Relaxed structures from a DFT study of In on Zn's site in ZnO (P63mc)

They can include metastable forms and reference structures, such as a clean host or a free molecule. Learned potentials proposed many of the starting structures, and made any amorphous part.

A periodic cell (InO70Zn69, charge +1), relaxed in HSE06:
140
Lattice="0 11.2562 -5.221 8.1234 -8.4421 -5.221 -8.1234 -8.4421 -5.221" pbc="T T T"
O -0.001 -9.379 -13.677
O -0.001 -3.743 -13.652
Zn -0.001 -7.503 -13.06
Zn -1.635 -4.692 -13.067
Zn 1.633 -4.692 -13.067
Zn -3.261 -1.875 -13.066
Zn 3.26 -1.875 -13.066
Zn -0.001 -1.872 -13.035
O -0.001 -13.131 -11.056
O -1.628 -10.323 -11.064
O 1.626 -10.323 -11.064
O -3.262 -7.511 -11.074
O -0.001 -7.508 -11.074
O 3.26 -7.511 -11.073
O -1.641 -4.701 -11.075
O 1.639 -4.701 -11.075
O -3.268 -1.88 -11.074
O 3.266 -1.88 -11.074
O -4.878 0.939 -11.066
O 4.876 0.939 -11.066
O -1.63 0.958 -11.078
O 1.628 0.958 -11.078
O -0.001 -1.874 -11.003
Zn -0.001 -9.383 -10.452
Zn -1.631 -6.584 -10.459
Zn 1.629 -6.584 -10.459
Zn -3.26 -3.756 -10.451
Zn -0.001 -3.798 -10.52
Zn 3.258 -3.756 -10.451
Zn -1.667 -0.912 -10.518
Zn 1.664 -0.913 -10.518
Zn -3.262 1.89 -10.453
Zn -0.001 1.886 -10.454
Zn 3.26 1.89 -10.453
Zn -0.001 -15.003 -10.425
Zn -1.624 -12.196 -10.432
Zn 1.622 -12.196 -10.432
Zn -4.893 -0.935 -10.448
Zn 4.891 -0.935 -10.448
Zn -6.503 1.879 -10.443
Zn 6.501 1.879 -10.443
O -3.261 -9.387 -8.465
O -0.001 -9.384 -8.466
O 3.259 -9.387 -8.465
O -4.88 -6.565 -8.458
O -1.632 -6.593 -8.471
O 1.63 -6.593 -8.471
O 4.878 -6.565 -8.458
O -6.502 -3.753 -8.456
O -0.001 -3.83 -8.488
O 6.5 -3.753 -8.456
O -3.245 -3.75 -8.459
O 3.243 -3.75 -8.459
O -4.897 -0.931 -8.463
O -1.692 -0.898 -8.488
O 1.69 -0.899 -8.487
O 4.895 -0.931 -8.463
O -6.503 1.879 -8.459
O -3.268 1.893 -8.467
O -0.001 1.869 -8.463
O 3.266 1.893 -8.467
O 6.501 1.879 -8.459
O -4.874 4.697 -8.462
O -1.624 4.691 -8.464
O 1.622 4.691 -8.464
O 4.872 4.697 -8.462
O -1.624 -12.196 -8.437
O 1.622 -12.196 -8.437
In -0.001 -1.876 -7.874
Zn -4.877 -10.324 -7.825
Zn -1.629 -10.308 -7.849
Zn 1.627 -10.308 -7.849
Zn 4.875 -10.324 -7.825
Zn -3.264 -7.517 -7.84
Zn -0.001 -7.515 -7.839
Zn 3.262 -7.517 -7.84
Zn -1.671 -4.751 -7.833
Zn 1.668 -4.751 -7.833
Zn -4.885 -4.692 -7.831
Zn 4.883 -4.692 -7.831
Zn -6.514 -1.881 -7.829
Zn -3.322 -1.886 -7.829
Zn 3.319 -1.886 -7.829
Zn 6.512 -1.881 -7.829
Zn -4.885 0.945 -7.837
Zn 4.883 0.945 -7.837
Zn -1.653 1.007 -7.828
Zn 1.651 1.007 -7.828
Zn -3.254 3.768 -7.833
Zn -0.001 3.76 -7.835
Zn 3.252 3.768 -7.834
Zn -1.626 6.561 -7.825
Zn 1.624 6.561 -7.825
O -3.253 -7.495 -5.856
O -0.001 -7.497 -5.854
O 3.251 -7.495 -5.856
O -1.622 -4.686 -5.858
O 1.62 -4.686 -5.858
O -3.239 -1.876 -5.855
O 3.237 -1.877 -5.855
O -1.621 0.933 -5.854
O 1.619 0.933 -5.854
O -0.001 3.745 -5.853
O -6.503 -7.499 -5.835
O 6.501 -7.499 -5.835
O -4.874 -4.683 -5.846
O 4.872 -4.683 -5.846
O -0.001 -1.876 -5.81
O -3.244 3.75 -5.849
O 3.242 3.75 -5.849
O -1.62 6.56 -5.846
O 1.618 6.56 -5.846
O -0.001 9.379 -5.84
Zn -4.876 -6.56 -5.226
Zn -1.629 -6.571 -5.225
Zn 1.627 -6.571 -5.225
Zn 4.874 -6.56 -5.226
Zn -3.251 -3.754 -5.221
Zn -0.001 -3.797 -5.183
Zn 3.249 -3.754 -5.221
Zn -4.877 -0.941 -5.226
Zn -1.663 -0.914 -5.178
Zn 1.661 -0.914 -5.178
Zn 4.875 -0.941 -5.226
Zn -3.251 1.88 -5.22
Zn -0.001 1.881 -5.213
Zn 3.249 1.88 -5.22
Zn -1.62 4.687 -5.219
Zn 1.618 4.687 -5.219
Zn -0.001 7.503 -5.219
O -3.241 -3.751 -3.241
O -0.001 -3.751 -3.225
O 3.239 -3.751 -3.241
O -1.623 -0.933 -3.219
O 1.621 -0.933 -3.22
O -0.001 1.878 -3.234
Zn -0.001 -1.876 -2.595
Zn -1.622 0.948 -2.595
Zn 1.62 0.948 -2.595
Zn -0.001 3.752 -2.601

A periodic cell (InO70Zn69, charge +1), relaxed in DD-r2SCAN (23.1% exact exchange):
140
Lattice="0 11.1744 -5.1763 8.0644 -8.3808 -5.1763 -8.0644 -8.3808 -5.1763" pbc="T T T"
O -0.001 -9.312 -13.56
O -0.001 -3.714 -13.531
Zn -0.001 -7.45 -12.952
Zn -1.624 -4.658 -12.958
Zn 1.623 -4.658 -12.958
Zn -3.239 -1.861 -12.957
Zn 3.238 -1.861 -12.957
Zn 0 -1.858 -12.917
O 0 -13.036 -10.96
O -1.617 -10.25 -10.969
O 1.616 -10.25 -10.969
O -3.24 -7.458 -10.98
O 0 -7.454 -10.981
O 3.239 -7.458 -10.98
O -1.631 -4.669 -10.981
O 1.63 -4.669 -10.981
O -3.246 -1.868 -10.981
O 3.245 -1.868 -10.981
O -4.842 0.932 -10.972
O 4.841 0.932 -10.972
O -1.618 0.953 -10.985
O 1.617 0.953 -10.985
O 0 -1.861 -10.899
Zn 0 -9.316 -10.366
Zn -1.62 -6.538 -10.374
Zn 1.619 -6.538 -10.374
Zn -0.001 -3.776 -10.434
Zn -3.238 -3.73 -10.365
Zn 3.237 -3.73 -10.364
Zn -4.859 -0.929 -10.362
Zn -1.658 -0.904 -10.431
Zn 1.657 -0.904 -10.431
Zn 4.857 -0.929 -10.361
Zn -6.455 1.865 -10.356
Zn -3.239 1.878 -10.367
Zn -0.001 1.874 -10.369
Zn 3.238 1.878 -10.367
Zn 6.454 1.865 -10.356
Zn 0 -14.893 -10.333
Zn -1.611 -12.108 -10.341
Zn 1.61 -12.108 -10.341
O -1.611 -12.108 -8.361
O 1.61 -12.108 -8.361
O -3.239 -9.321 -8.394
O 0 -9.317 -8.395
O 3.238 -9.321 -8.394
O -4.845 -6.517 -8.387
O -1.62 -6.549 -8.402
O 1.619 -6.549 -8.402
O 4.844 -6.517 -8.387
O -0.001 -3.809 -8.42
O -6.455 -3.727 -8.384
O -3.221 -3.722 -8.388
O 3.22 -3.722 -8.388
O 6.453 -3.727 -8.384
O -4.864 -0.924 -8.392
O -1.685 -0.889 -8.419
O 1.683 -0.889 -8.419
O 4.863 -0.924 -8.392
O -6.456 1.866 -8.387
O -3.246 1.881 -8.397
O -0.001 1.854 -8.393
O 3.244 1.881 -8.397
O 6.455 1.866 -8.387
O -4.838 4.663 -8.391
O -1.611 4.656 -8.394
O 1.61 4.656 -8.394
O 4.837 4.663 -8.391
Zn -4.843 -10.25 -7.761
Zn -1.617 -10.232 -7.785
Zn 1.616 -10.232 -7.785
Zn 4.842 -10.25 -7.761
Zn -3.241 -7.464 -7.777
Zn -0.001 -7.462 -7.777
Zn 3.24 -7.464 -7.777
Zn -4.848 -4.658 -7.767
Zn -1.658 -4.72 -7.771
Zn 1.656 -4.72 -7.771
Zn 4.847 -4.658 -7.767
Zn -6.467 -1.868 -7.763
Zn -3.298 -1.871 -7.766
In -0.001 -1.863 -7.817
Zn 3.297 -1.871 -7.766
Zn 6.466 -1.868 -7.763
Zn -4.849 0.938 -7.773
Zn 4.848 0.938 -7.773
Zn -1.643 1 -7.765
Zn 1.642 1 -7.765
Zn -3.229 3.741 -7.769
Zn -0.001 3.73 -7.773
Zn 3.228 3.741 -7.769
Zn -1.613 6.512 -7.76
Zn 1.612 6.512 -7.76
O -6.456 -7.443 -5.784
O -3.229 -7.439 -5.809
O -0.001 -7.441 -5.806
O 3.228 -7.439 -5.808
O 6.455 -7.443 -5.784
O -1.608 -4.651 -5.811
O 1.607 -4.651 -5.811
O -4.838 -4.648 -5.797
O 4.837 -4.648 -5.797
O -3.213 -1.863 -5.807
O 0 -1.863 -5.762
O 3.212 -1.863 -5.807
O -1.608 0.925 -5.806
O 1.607 0.925 -5.806
O -3.218 3.721 -5.8
O 0 3.717 -5.805
O 3.217 3.721 -5.8
O -1.607 6.511 -5.797
O 1.606 6.511 -5.797
O 0 9.31 -5.789
Zn -4.84 -6.512 -5.185
Zn -1.616 -6.522 -5.185
Zn 1.615 -6.522 -5.185
Zn 4.839 -6.512 -5.185
Zn -3.225 -3.727 -5.18
Zn 3.224 -3.727 -5.181
Zn -4.839 -0.936 -5.185
Zn 4.838 -0.936 -5.185
Zn -3.225 1.864 -5.179
Zn -0.001 1.866 -5.172
Zn 3.224 1.865 -5.179
Zn -1.606 4.652 -5.177
Zn 1.605 4.652 -5.177
Zn -0.001 7.447 -5.176
Zn -0.001 -3.768 -5.141
Zn -1.648 -0.908 -5.135
Zn 1.647 -0.908 -5.135
O -3.215 -3.724 -3.215
O -0.001 -3.723 -3.197
O 3.214 -3.724 -3.215
O -1.61 -0.926 -3.191
O 1.609 -0.926 -3.191
O 0 1.864 -3.207
Zn 0 -1.863 -2.574
Zn -1.609 0.941 -2.574
Zn 1.608 0.941 -2.574
Zn 0 3.724 -2.579

A periodic cell (InO70Zn69, charge +1), relaxed in r2SCAN:
140
Lattice="0 11.2083 -5.2113 8.0889 -8.4062 -5.2113 -8.0889 -8.4062 -5.2113" pbc="T T T"
O 0 -9.339 -13.656
O 0 -3.725 -13.628
Zn 0 -7.472 -13.037
Zn -1.628 -4.671 -13.044
Zn 1.627 -4.671 -13.044
Zn -3.248 -1.866 -13.042
Zn 0 -1.863 -13.002
Zn 3.247 -1.866 -13.042
O -3.249 -7.481 -11.058
O 0 -7.477 -11.059
O 3.248 -7.481 -11.058
O -1.637 -4.684 -11.059
O 1.636 -4.684 -11.059
O -3.257 -1.874 -11.059
O 3.256 -1.874 -11.059
O -1.623 0.957 -11.063
O 1.622 0.957 -11.063
O 0 -13.076 -11.039
O -1.621 -10.281 -11.047
O 1.62 -10.281 -11.047
O -0.001 -1.867 -10.979
O -4.857 0.934 -11.049
O 4.856 0.934 -11.049
Zn -0.001 -3.787 -10.502
Zn -1.663 -0.906 -10.5
Zn 1.662 -0.907 -10.5
Zn 0 -14.938 -10.401
Zn -1.616 -12.145 -10.409
Zn 1.615 -12.145 -10.409
Zn -0.001 -9.344 -10.433
Zn -1.625 -6.558 -10.441
Zn 1.624 -6.558 -10.441
Zn -3.247 -3.741 -10.431
Zn 3.246 -3.741 -10.431
Zn -4.873 -0.932 -10.429
Zn 4.872 -0.932 -10.429
Zn -6.475 1.871 -10.424
Zn -3.249 1.883 -10.434
Zn -0.001 1.879 -10.435
Zn 3.248 1.883 -10.434
Zn 6.474 1.871 -10.424
O -3.248 -9.349 -8.454
O 0 -9.346 -8.455
O 3.247 -9.349 -8.454
O -1.625 -6.57 -8.462
O 1.624 -6.57 -8.462
O -0.001 -3.83 -8.482
O -4.88 -0.925 -8.452
O -1.698 -0.887 -8.481
O 1.697 -0.887 -8.481
O 4.879 -0.926 -8.452
O -3.257 1.888 -8.457
O -0.001 1.86 -8.452
O 3.256 1.888 -8.457
O -4.852 4.677 -8.452
O -1.616 4.67 -8.453
O 1.615 4.67 -8.454
O 4.852 4.677 -8.452
O -1.615 -12.144 -8.423
O 1.615 -12.144 -8.423
O -4.86 -6.537 -8.447
O 4.859 -6.537 -8.447
O -6.474 -3.738 -8.444
O -3.231 -3.734 -8.448
O 3.23 -3.734 -8.448
O 6.473 -3.738 -8.444
O -6.476 1.872 -8.448
O 6.475 1.872 -8.448
In -0.001 -1.869 -7.864
Zn -4.857 -10.281 -7.81
Zn -1.622 -10.263 -7.835
Zn 1.621 -10.263 -7.835
Zn 4.856 -10.281 -7.81
Zn -3.251 -7.487 -7.826
Zn -0.001 -7.485 -7.825
Zn 3.25 -7.487 -7.826
Zn -4.863 -4.672 -7.816
Zn -1.665 -4.736 -7.819
Zn 1.663 -4.735 -7.819
Zn 4.862 -4.672 -7.816
Zn -6.487 -1.874 -7.813
Zn -3.311 -1.877 -7.815
Zn 3.309 -1.877 -7.815
Zn 6.486 -1.874 -7.813
Zn -4.864 0.941 -7.823
Zn 4.863 0.941 -7.823
Zn -1.648 1.006 -7.814
Zn 1.647 1.006 -7.814
Zn -0.001 3.742 -7.822
Zn -3.239 3.753 -7.818
Zn 3.238 3.753 -7.818
Zn -1.618 6.531 -7.81
Zn 1.617 6.531 -7.81
O -3.239 -7.462 -5.851
O 3.238 -7.462 -5.851
O -1.614 -4.666 -5.852
O 1.613 -4.666 -5.852
O -6.476 -7.466 -5.827
O -0.001 -7.464 -5.848
O 6.475 -7.466 -5.827
O -4.854 -4.662 -5.839
O 4.853 -4.662 -5.839
O -3.224 -1.87 -5.849
O 0 -1.868 -5.792
O 3.223 -1.87 -5.849
O -1.613 0.929 -5.847
O 1.612 0.929 -5.847
O -3.228 3.733 -5.842
O -0.001 3.728 -5.847
O 3.227 3.733 -5.842
O -1.612 6.53 -5.839
O 1.611 6.53 -5.839
O 0 9.338 -5.832
Zn -4.855 -6.532 -5.217
Zn -1.622 -6.542 -5.216
Zn 1.62 -6.543 -5.216
Zn 4.854 -6.532 -5.217
Zn -0.001 -3.782 -5.172
Zn -3.236 -3.738 -5.212
Zn 3.235 -3.739 -5.212
Zn -4.855 -0.939 -5.217
Zn -1.655 -0.91 -5.166
Zn 1.654 -0.91 -5.166
Zn 4.853 -0.939 -5.217
Zn -3.235 1.87 -5.21
Zn -0.001 1.872 -5.203
Zn 3.234 1.87 -5.211
Zn -1.611 4.666 -5.209
Zn 1.61 4.666 -5.209
Zn -0.001 7.47 -5.209
O -3.225 -3.735 -3.239
O 0 -3.735 -3.22
O 3.224 -3.735 -3.239
O -1.615 -0.928 -3.214
O 1.615 -0.928 -3.214
O 0 1.87 -3.232
Zn 0 -1.868 -2.59
Zn -1.614 0.945 -2.589
Zn 1.613 0.945 -2.589
Zn 0 3.736 -2.594
